Relaxed surfaces of HgMg4S5 (I4/m)

Miller indices refer to the conventional cell with roughly a = 8.3 Å, c = 5.3 Å. A slab's termination, or an adsorbate's site, needn't be the most stable one. Unless it was free, the lattice is the bulk crystal's, which may come from another functional.

A (130) slab (4 Hg, 16 Mg and 20 S atoms), relaxed in r2SCAN:
40
Lattice="5.2391 0 0 2.6195 13.2714 0 0 0 22.5062" pbc="T T F"
S 5.239 0.022 7.058
S 5.239 5.212 7.192
S 2.62 7.965 7.201
Hg 5.239 7.958 7.213
S 2.62 2.623 7.305
S 5.239 10.722 7.283
Mg 2.62 0.047 7.436
Mg 2.62 5.246 7.416
Mg 5.239 2.62 7.477
Mg 2.62 10.642 7.467
Mg 5.239 5.362 9.831
Hg 2.62 13.262 9.757
Mg 2.62 2.693 9.908
S 2.62 5.33 9.885
Mg 2.62 7.917 9.875
Mg 5.239 10.565 9.886
S 2.62 0.007 9.971
S 5.239 2.772 9.987
S 5.239 7.936 10.019
S 2.62 10.503 9.953
S 2.62 2.537 12.519
S 5.239 5.302 12.536
S 5.239 10.644 12.487
Mg 5.239 2.615 12.599
Mg 5.239 8.015 12.62
S 2.62 8.077 12.553
Mg 2.62 10.663 12.631
S 2.62 13.25 12.621
Hg 2.62 5.318 12.749
Mg 5.239 13.218 12.675
Mg 2.62 2.689 15.029
Mg 2.62 7.938 15.039
Mg 5.239 0.062 15.09
Mg 5.239 5.262 15.07
S 5.239 2.686 15.201
S 5.239 7.858 15.223
S 2.62 0.096 15.315
S 2.62 10.615 15.305
Hg 5.239 10.622 15.294
S 2.62 5.287 15.448

A (001) slab (4 Hg, 16 Mg and 20 S atoms), relaxed in r2SCAN:
40
Lattice="8.3936 0 0 0 8.3936 0 0 0 22.1786" pbc="T T F"
Hg 0 0 7.136
S 2.572 0.888 7.092
S 7.505 2.572 7.092
S 4.197 4.197 7.089
S 0.888 5.822 7.092
S 5.822 7.505 7.092
Mg 5.084 1.661 7.332
Mg 1.661 3.309 7.332
Mg 6.732 5.084 7.332
Mg 3.309 6.732 7.332
Mg 2.506 0.881 9.736
Mg 7.512 2.506 9.736
Hg 4.197 4.197 9.679
Mg 0.881 5.888 9.736
Mg 5.888 7.512 9.736
S 5.105 1.551 9.808
S 1.551 3.288 9.808
S 6.843 5.105 9.808
S 3.288 6.843 9.808
S 0 0 9.892
S 4.197 4.197 12.286
S 2.646 0.908 12.371
Mg 5.078 1.691 12.442
S 7.485 2.646 12.371
Mg 1.691 3.315 12.442
Mg 6.703 5.078 12.442
S 0.908 5.747 12.371
Mg 3.315 6.703 12.442
S 5.747 7.485 12.371
Hg 0 0 12.5
Mg 2.536 0.888 14.847
Mg 7.506 2.536 14.847
Mg 0.888 5.858 14.847
Mg 5.858 7.506 14.847
Hg 4.197 4.197 15.043
S 0 0 15.09
S 5.085 1.625 15.086
S 1.625 3.308 15.086
S 6.769 5.085 15.086
S 3.308 6.769 15.086

A (101) slab (6 Hg, 24 Mg and 30 S atoms), relaxed in r2SCAN with the first 22 atoms held:
60
Lattice="6.4875 0 0 -2.1154 12.8014 0 0 0 27.6531" pbc="T T F"
S 5.43 0.897 11.604
S 4.372 7.298 11.604
Mg 3.306 4.878 12.074
Mg 2.249 11.279 12.074
S 2.097 2.542 12.442
S 1.04 8.943 12.442
Mg 1.156 0.183 12.947
Mg 0.098 6.584 12.947
S 5.481 4.283 13.349
S 4.423 10.684 13.349
Hg 4.372 1.795 13.827
Hg 3.314 8.195 13.827
S 2.206 5.706 14.304
S 1.148 12.107 14.304
Mg 1.101 3.406 14.707
Mg 0.043 9.807 14.707
S 0.159 1.047 15.211
S -0.898 7.447 15.211
Mg 4.38 5.112 15.579
Mg 3.322 11.512 15.579
S 3.314 2.692 16.049
S 2.257 9.093 16.049
S -0.795 10.85 6.529
Hg 3.904 12.226 7.006
S 4.041 0.536 7.647
Mg 4.606 9.151 7.945
S 3.513 6.839 7.981
Mg 0.916 11.161 8.578
S 1.18 2.608 8.825
Mg 2.46 4.713 8.792
S 0.237 8.783 9.026
Mg 5.572 1.599 9.169
Hg -0.939 6.312 9.277
S 3.303 10.298 9.71
S 4.341 3.694 9.942
Mg 2.288 8.077 10.25
Mg 2.843 1.567 10.311
S 1.124 5.69 10.665
S 0.15 12.035 10.774
Mg -1.033 9.755 11.109
Mg 0.08 3.373 11.236
Mg 1.119 6.616 16.417
Mg 2.232 0.235 16.544
S -1.067 10.756 16.879
S 0.075 4.3 16.988
Mg 4.843 8.423 17.343
Mg 5.398 1.913 17.403
S 3.345 6.296 17.711
S 2.268 12.494 17.943
Hg 2.138 3.678 18.376
Mg 2.115 8.39 18.485
S 0.962 1.207 18.628
S 0.019 7.382 18.828
Mg 5.227 5.277 18.862
Mg -1.832 11.63 19.075
Mg 3.081 0.839 19.709
S 4.173 3.151 19.672
S 3.645 9.454 20.006
Hg 1.667 10.566 20.647
S -0.122 11.941 21.124

A (100) slab (6 Hg, 24 Mg and 30 S atoms), relaxed in r2SCAN:
60
Lattice="5.2391 0 0 0 16.7871 0 0 0 26.9104" pbc="T T F"
Hg 0 0.223 7.111
S 2.62 0.31 7.141
S 0 11.058 8.013
S 0 2.697 8.117
Mg 2.62 2.593 8.232
Mg 2.62 11.173 8.302
S 2.62 5.128 8.673
S 2.62 13.552 8.732
Mg 0 5.055 9.046
Mg 0 13.334 9.019
Mg 2.62 15.977 9.538
S 0 15.87 9.633
S 0 7.429 9.766
Mg 2.62 7.357 9.903
Mg 0 9.96 10.302
S 2.62 9.846 10.371
S 2.62 1.585 10.53
Mg 0 1.667 10.486
Hg 2.62 4.237 11.276
Hg 2.62 12.675 11.333
S 0 4.179 11.435
S 0 12.562 11.419
Mg 0 15.164 12.186
S 2.62 15.237 12.209
Mg 0 6.75 12.261
S 2.62 6.795 12.345
S 0 0.877 12.929
S 0 9.293 12.945
Mg 2.62 0.902 13.021
Mg 2.62 9.307 13.007
Mg 0 3.294 13.889
Mg 0 11.677 13.903
S 2.62 3.32 13.981
S 2.62 11.691 13.965
S 0 14.189 14.565
Mg 2.62 14.234 14.649
S 0 5.747 14.701
Mg 2.62 5.82 14.725
S 2.62 0.018 15.475
S 2.62 8.422 15.491
Hg 0 8.309 15.577
Hg 0 16.747 15.635
Mg 2.62 2.53 16.424
S 0 2.612 16.38
S 0 11.138 16.54
Mg 2.62 11.024 16.608
Mg 0 13.627 17.007
S 2.62 13.555 17.144
S 2.62 5.114 17.278
Mg 0 5.007 17.372
Mg 2.62 7.65 17.892
Mg 2.62 15.929 17.864
S 0 7.432 18.178
S 0 15.856 18.238
Mg 0 9.81 18.609
Mg 0 1.603 18.679
S 2.62 1.499 18.794
S 2.62 9.926 18.898
S 0 3.887 19.769
Hg 2.62 3.974 19.8

A (112) slab (5 Hg, 20 Mg and 25 S atoms), relaxed in r2SCAN:
50
Lattice="6.4875 0 0 0 11.8703 0 0 0 26.691" pbc="T T F"
S 4.702 10.9 7.083
Mg 5.69 1.076 7.845
S 0.209 3.508 8.085
Mg 0.033 9.817 8.228
Hg 1.027 5.796 8.339
S 1.314 0.074 8.618
S 1.794 8.064 8.724
Mg 2.16 2.54 9.291
Mg 3.532 10.9 9.261
S 3.365 4.742 9.607
S 4.33 1.353 9.929
Mg 4.138 7.002 10.18
S 5.223 9.275 10.329
Mg 5.466 3.607 10.466
Hg 0.128 0.06 10.969
S 6.388 5.933 11.068
Mg 0.967 8.294 11.331
S 1.143 2.519 11.552
S 2.3 10.671 11.843
Mg 2.304 4.765 11.945
S 3.009 7.207 12.333
Mg 3.228 1.172 12.451
Mg 4.34 9.43 12.82
S 4.348 3.359 12.924
S 5.43 0 13.346
Hg 5.43 5.935 13.346
S 0.024 8.511 13.767
Mg 0.032 2.44 13.871
Mg 1.144 10.699 14.24
S 1.363 4.663 14.358
Mg 2.068 7.106 14.746
S 2.072 1.2 14.848
S 3.229 9.352 15.139
Mg 3.405 3.576 15.36
S 4.472 5.937 15.623
Hg 4.244 11.81 15.722
Mg 5.393 8.263 16.225
S 5.637 2.595 16.362
Mg 0.234 4.868 16.511
S 0.042 10.518 16.762
S 1.007 7.128 17.084
Mg 0.841 0.971 17.43
Mg 2.213 9.331 17.4
S 2.578 3.806 17.967
S 3.058 11.796 18.073
Hg 3.345 6.074 18.352
Mg 4.339 2.053 18.463
S 4.163 8.362 18.606
Mg 5.169 10.794 18.846
S 6.157 0.97 19.608

A (100) slab (3 Hg, 12 Mg and 15 S atoms), relaxed in r2SCAN with the first 10 atoms held:
30
Lattice="5.2391 0 0 0 8.3936 0 0 0 26.0231" pbc="T T F"
S 0 4.197 11.357
Hg 2.62 4.197 11.357
Mg 0 6.732 12.244
S 2.62 6.812 12.258
S 0 0.901 12.938
Mg 2.62 0.887 13.019
Mg 0 3.31 13.892
S 2.62 3.295 13.972
S 0 5.778 14.652
Mg 2.62 5.859 14.666
Hg 0 0.173 7.1
S 2.62 0.253 7.144
S 0 2.644 8.084
Mg 2.62 2.552 8.236
S 2.62 5.055 8.703
Mg 0 5.007 9.005
Mg 2.62 7.508 9.526
S 0 7.464 9.663
S 2.62 1.526 10.521
Mg 0 1.649 10.459
S 2.62 0.05 15.492
Hg 0 8.374 15.602
S 0 2.693 16.55
Mg 2.62 2.633 16.625
Mg 0 5.174 17.049
S 2.62 5.153 17.173
Mg 2.62 7.585 17.896
S 0 7.382 18.218
Mg 0 1.375 18.633
S 2.62 1.487 18.898
